Relaxed point defects in Bi2Ge3O9 (P63/m)

Each is one defect in a periodic cell, named by the atoms that it adds and removes. Nearby atoms may have rearranged, and its site needn't be the most stable one. Unless it was free, the lattice is the bulk crystal's, which may come from another functional.

Zn in place of one Ge atom (Bi12Ge17O54Zn, charge -2), loosely relaxed in r2SCAN:
84
Lattice="0 0 9.9035 10.5022 6.0635 0 0 12.1269 0" pbc="T T T"
Bi 0.077 3.939 0.317
Bi 7.038 4.073 0.329
Bi 3.408 9.942 0.329
O 5.995 9.731 0.83
O 5.621 14.294 0.817
O 2.614 3.647 0.9
O 9.487 12.575 0.921
O 6.204 6.559 1.048
O 1.674 8.074 0.955
O 9.474 15.491 1.042
O 8.498 8.398 1.147
O 3.583 13.127 1.617
O 0.477 1.908 2.151
O 8.985 5.728 2.238
O 1.308 10.897 2.158
Ge 9.32 7.465 2.407
O 3.923 7.659 2.404
Ge 6.524 10.278 2.424
Ge 5.372 13.366 2.369
Ge 10.147 16.476 2.366
Ge 2.953 4.251 2.516
O 4.627 4.833 2.549
Ge 5.269 6.517 2.528
Ge 2.157 7.353 2.481
Ge 8.638 12.617 2.473
Zn 1.878 12.762 2.512
O 1.791 5.626 2.599
O 8.184 10.874 2.588
O 7.245 13.66 2.669
O 5.373 11.597 2.777
O 6.124 9.062 3.611
O 9.789 12.693 3.803
O 5.021 14.308 3.844
O 2.409 3.368 3.928
O 1.724 8.263 3.905
O 9.596 15.742 3.896
O 6.206 6.361 4.006
O 8.91 8.025 4.045
O 2.55 12.441 4.289
Bi 3.429 10.368 4.631
Bi 6.953 16.013 4.605
Bi 10.423 10.123 4.651
Bi 7.074 7.958 5.186
Bi 10.477 14.218 5.16
Bi 3.421 14.066 5.287
O 8.564 10.164 5.817
O 7.908 14.477 5.828
O 7.759 5.458 5.92
O 0.65 5.65 5.956
O 1.784 9.998 5.974
O 4.456 11.753 5.963
O 0.875 2.806 6.139
O 5.423 3.761 6.119
O 4.521 8.912 6.067
O 5.151 6.492 7.215
O 3.044 4.468 7.28
O 2.323 7.295 7.283
O 9.282 7.25 7.301
O 1.593 12.538 7.341
Ge 4.807 4.764 7.413
Ge 1.692 5.616 7.369
Ge 8.672 5.563 7.405
Ge 3.997 7.875 7.356
Ge 1.266 10.806 7.436
Ge 8.301 10.788 7.439
Ge 7.469 13.89 7.428
O 10.009 16.532 7.437
Ge 0.437 1.784 7.484
Ge 5.203 11.625 7.542
O 8.622 12.525 7.643
O 6.549 10.483 7.713
O 5.82 13.313 7.712
O 9.009 9.79 8.683
O 7.979 14.955 8.719
O 0.847 5.552 8.901
O 7.738 5.672 8.884
O 1.703 9.948 8.901
O 4.078 11.539 8.879
O 0.955 2.382 9.049
O 5.19 4.098 8.997
O 4.367 8.463 8.985
Bi 6.928 8.106 9.616
Bi 10.394 14.08 9.597
Bi 3.724 14.249 9.688

Zn in place of one Ge atom (Bi12Ge17O54Zn), loosely relaxed in r2SCAN:
84
Lattice="0 0 9.9035 10.5022 6.0635 0 0 12.1269 0" pbc="T T T"
Bi 3.441 9.969 0.318
Bi 10.431 10.06 0.282
Bi 7.138 16.122 0.362
O 2.582 3.477 0.933
O 8.686 8.229 0.935
O 5.356 14.279 0.927
O 9.496 15.595 0.942
O 6.319 6.491 1.035
O 1.67 8.173 0.981
O 5.998 9.477 0.996
O 9.635 12.569 0.971
O 1.302 10.892 2.238
O 3.956 7.64 2.33
O 4.681 4.784 2.397
O 1.824 5.602 2.414
O 8.989 5.707 2.4
Ge 5.286 6.473 2.445
Ge 2.19 7.329 2.432
Ge 9.215 7.47 2.431
Ge 10.13 16.435 2.37
O 0.379 2.007 2.46
Ge 2.995 4.239 2.465
Ge 6.501 10.287 2.476
O 8.183 10.846 2.501
O 5.379 11.655 2.506
Ge 8.697 12.576 2.461
O 3.518 13.38 2.475
Ge 5.513 13.431 2.498
O 7.354 13.714 2.463
Zn 1.549 12.72 2.565
O 3.111 12.761 3.78
O 9.603 15.604 3.843
O 1.796 8.147 3.932
O 8.616 8.18 3.922
O 5.968 9.437 3.925
O 9.729 12.603 3.882
O 2.589 3.556 4.024
O 6.134 6.453 3.978
O 5.396 14.297 4.066
Bi 10.418 10.02 4.63
Bi 3.534 10.098 4.646
Bi 7.034 16.122 4.588
Bi 6.95 8.013 5.249
Bi 0.008 8.09 5.162
Bi 3.638 2.177 5.307
O 1.709 10.037 5.848
O 0.901 2.472 5.871
O 7.767 5.568 5.924
O 8.655 9.946 5.928
O 7.949 14.709 5.939
O 5.29 3.936 5.958
O 0.682 5.494 5.978
O 4.427 8.678 5.98
O 4.155 11.653 6.046
O 2.277 7.234 7.336
Ge 0.471 1.746 7.409
O 3.03 4.411 7.448
Ge 4.793 4.775 7.409
Ge 1.648 5.55 7.425
Ge 8.697 5.557 7.407
O 5.139 6.494 7.412
Ge 3.93 7.829 7.422
Ge 1.281 10.768 7.385
Ge 8.205 10.773 7.404
O 8.582 12.502 7.409
Ge 7.453 13.884 7.403
O 10.018 16.505 7.43
O 9.293 7.246 7.471
O 6.431 10.511 7.484
Ge 5.104 11.681 7.523
O 1.612 12.498 7.515
O 5.741 13.379 7.486
O 0.955 2.689 8.8
O 7.699 5.521 8.848
O 1.82 9.868 8.789
O 5.23 3.933 8.908
O 0.755 5.614 8.927
O 4.407 8.576 8.936
O 8.712 9.959 8.866
O 7.949 14.696 8.874
O 4.195 11.675 9.029
Bi 3.753 2.341 9.469
Bi 6.969 8.06 9.58
Bi 10.435 14.067 9.568

Zn in place of one Ge atom (Bi12Ge17O54Zn, charge +2), loosely relaxed in r2SCAN:
84
Lattice="0 0 9.9035 10.5022 6.0635 0 0 12.1269 0" pbc="T T T"
Bi 0.094 4.085 0.296
Bi 3.457 9.979 0.258
Bi 7.252 16.283 0.326
O 2.592 3.87 0.753
O 6.017 6.42 0.869
O 1.93 8.12 0.877
O 5.77 9.542 0.911
O 9.64 15.647 0.942
O 9.89 12.741 1.109
O 8.138 8.35 1.414
O 4.292 14.073 1.504
O 1.931 11.485 1.636
O 0.4 1.951 1.979
O 7.228 13.74 2.016
O 8.127 10.963 2.16
O 9.064 5.751 2.267
Ge 8.645 12.665 2.346
Ge 3.062 4.228 2.43
Ge 6.514 10.271 2.356
Ge 5.308 6.466 2.484
Ge 2.219 7.324 2.456
Ge 9.271 7.508 2.452
O 5.306 11.607 2.532
Ge 5.535 13.353 2.54
Ge 10.063 16.423 2.453
O 3.979 7.63 2.622
Zn 2 1.253 2.675
O 4.731 4.762 2.653
O 1.911 5.591 2.699
O 1.378 10.71 2.664
O 2.571 3.018 3.616
O 1.462 8.268 3.703
O 6.451 6.498 3.812
O 6.186 9.448 3.856
O 9.462 15.68 3.918
O 9.358 12.653 3.956
O 9.011 8.075 4.111
O 2.906 12.489 4.064
O 5.439 14.096 4.138
Bi 3.589 10.291 4.642
Bi 10.392 10.105 4.67
Bi 6.997 16.14 4.681
Bi 7.099 8.048 5.201
Bi 10.387 14.106 5.162
Bi 3.638 14 5.343
O 0.751 5.64 5.909
O 4.576 8.695 5.895
O 1.882 9.996 5.907
O 8.655 10.057 5.943
O 1.012 2.765 6.008
O 5.295 3.899 6.033
O 7.701 5.569 6.034
O 7.962 14.657 5.955
O 4.378 11.72 6.091
O 2.364 7.293 7.323
O 9.392 7.319 7.337
Ge 4.033 7.852 7.323
Ge 1.339 10.825 7.346
O 1.708 12.56 7.333
O 10.079 16.572 7.335
Ge 0.564 1.817 7.412
Ge 1.715 5.628 7.376
Ge 8.783 5.641 7.4
Ge 4.835 4.772 7.472
O 5.206 6.49 7.467
Ge 8.293 10.778 7.508
Ge 7.526 13.904 7.476
O 3.06 4.455 7.552
Ge 5.224 11.687 7.64
O 8.653 12.516 7.57
O 6.53 10.504 7.709
O 5.838 13.379 7.69
O 0.754 5.657 8.845
O 4.479 8.677 8.823
O 1.774 9.943 8.814
O 1.09 2.587 8.914
O 7.908 5.698 8.943
O 8.904 9.841 8.853
O 8.077 14.85 8.851
O 5.298 3.917 8.979
O 4.139 11.69 9.034
Bi 3.566 2.445 9.413
Bi 0.073 8.079 9.531
Bi 6.867 8.049 9.616

Zn in place of one Ge atom (Bi12Ge17O54Zn, charge -1, atomic moments summing to 0.9 μB), relaxed in r2SCAN:
84
Lattice="0 0 9.9035 10.5022 6.0635 0 0 12.1269 0" pbc="T T T"
Bi 0.048 3.957 0.307
Bi 7.041 4.076 0.322
Bi 3.441 9.936 0.308
O 6.009 9.733 0.82
O 5.589 14.281 0.826
O 2.607 3.654 0.905
O 9.502 12.567 0.938
O 6.206 6.57 1.033
O 1.667 8.116 0.995
O 8.53 8.394 1.117
O 9.473 15.491 1.056
O 3.558 13.132 1.653
O 0.494 1.839 2.107
O 1.286 10.908 2.236
O 8.963 5.718 2.251
Ge 9.313 7.451 2.387
O 3.932 7.672 2.413
Ge 6.525 10.273 2.42
Ge 5.386 13.35 2.373
Ge 10.115 16.465 2.394
Ge 2.963 4.28 2.508
O 4.638 4.845 2.547
Ge 5.284 6.531 2.52
Ge 2.166 7.372 2.504
Ge 8.644 12.611 2.484
Zn 1.873 12.743 2.527
O 1.798 5.644 2.618
O 8.184 10.87 2.599
O 7.246 13.651 2.67
O 5.36 11.584 2.771
O 6.128 9.053 3.603
O 9.784 12.692 3.826
O 5.019 14.304 3.836
O 2.417 3.369 3.912
O 1.737 8.272 3.94
O 9.572 15.734 3.923
O 6.241 6.359 3.985
O 8.939 8.035 4.022
O 2.551 12.451 4.273
Bi 6.965 16.03 4.6
Bi 10.417 10.147 4.658
Bi 3.467 10.281 4.664
Bi 7.101 7.954 5.171
Bi 10.467 14.212 5.187
Bi 3.45 2.001 5.272
O 8.571 10.133 5.825
O 7.908 14.512 5.849
O 7.727 5.459 5.941
O 0.628 5.642 5.989
O 4.528 8.856 6.025
O 1.816 9.996 5.997
O 4.424 11.756 5.965
O 0.899 2.771 6.089
O 5.342 3.756 6.055
O 5.142 6.469 7.21
O 3.02 4.449 7.298
O 2.318 7.289 7.297
O 9.291 7.252 7.29
Ge 3.996 7.851 7.344
O 1.607 12.543 7.338
Ge 4.786 4.744 7.397
Ge 1.682 5.613 7.393
Ge 8.68 5.565 7.404
Ge 1.274 10.812 7.449
Ge 8.283 10.791 7.431
Ge 7.474 13.894 7.437
O 10.018 16.534 7.4
Ge 0.448 1.787 7.463
Ge 5.194 11.65 7.541
O 8.62 12.524 7.614
O 6.529 10.493 7.681
O 5.81 13.336 7.69
O 8.971 9.81 8.701
O 7.992 14.932 8.747
O 0.84 5.571 8.927
O 7.753 5.666 8.887
O 4.389 8.484 8.947
O 1.7 9.965 8.922
O 4.083 11.567 8.892
O 0.955 2.426 9.014
O 5.198 4.057 8.964
Bi 6.943 8.11 9.6
Bi 10.405 14.076 9.613
Bi 3.702 2.144 9.684

Zn in place of one Ge atom (Bi12Ge17O54Zn, charge +1, atomic moments summing to 0.9 μB), loosely relaxed in r2SCAN:
84
Lattice="0 0 9.9035 10.5022 6.0635 0 0 12.1269 0" pbc="T T T"
Bi 0.11 4.125 0.297
Bi 3.543 10.01 0.282
Bi 7.242 16.241 0.332
O 2.598 3.84 0.789
O 1.934 7.983 0.819
O 5.888 9.651 0.814
O 5.989 6.457 0.9
O 9.83 12.655 1.018
O 9.576 15.548 1.033
O 1.525 11.858 1.52
O 4.269 13.91 1.485
O 7.981 8.419 1.581
O 0.31 2.133 2.041
O 7.207 13.677 1.974
O 9.067 5.816 2.176
Ge 6.658 10.131 2.343
O 8.24 10.926 2.338
Ge 8.658 12.663 2.331
Ge 2.203 7.344 2.443
O 1.355 10.783 2.395
Ge 10.031 16.473 2.448
Ge 3.029 4.264 2.459
Ge 5.303 6.473 2.521
Ge 9.217 7.563 2.501
Ge 5.535 13.242 2.536
O 5.421 11.493 2.617
Zn 1.936 1.358 2.691
O 4.705 4.771 2.666
O 1.877 5.616 2.734
O 3.962 7.629 2.69
O 2.555 3.043 3.63
O 1.425 8.389 3.601
O 6.197 9.299 3.809
O 6.432 6.439 3.866
O 9.401 12.796 3.913
O 2.861 12.479 4.003
O 9.498 15.851 3.994
O 5.425 14.064 4.098
O 9.021 8.016 4.196
Bi 3.633 10.234 4.594
Bi 10.391 10.106 4.696
Bi 6.995 16.138 4.687
Bi 10.423 14.214 5.147
Bi 7.089 8.001 5.259
Bi 3.644 13.925 5.322
O 0.784 5.662 5.87
O 4.605 8.691 5.918
O 1.931 9.989 5.916
O 0.992 2.784 6.044
O 7.721 5.55 6.045
O 8.668 10.061 5.968
O 4.43 11.711 6.001
O 8.001 14.664 5.952
O 5.324 3.873 6.06
Ge 1.731 5.637 7.344
O 2.388 7.301 7.315
Ge 4.062 7.85 7.343
O 1.717 12.553 7.303
O 10.111 16.554 7.314
Ge 0.57 1.802 7.43
Ge 8.802 5.604 7.417
O 9.401 7.288 7.389
Ge 1.38 10.805 7.361
O 3.061 4.456 7.542
Ge 4.836 4.748 7.485
O 5.217 6.466 7.465
Ge 8.299 10.777 7.529
Ge 7.539 13.903 7.46
Ge 5.235 11.687 7.575
O 8.658 12.512 7.581
O 5.849 13.379 7.631
O 6.535 10.497 7.681
O 0.755 5.66 8.802
O 8.05 14.842 8.849
O 1.094 2.561 8.941
O 4.501 8.639 8.854
O 8.89 9.853 8.896
O 1.784 9.981 8.86
O 4.146 11.688 8.944
O 5.274 3.897 9.004
O 7.923 5.63 8.953
Bi 3.564 2.398 9.432
Bi 0.106 8.055 9.533
Bi 6.849 8.071 9.613
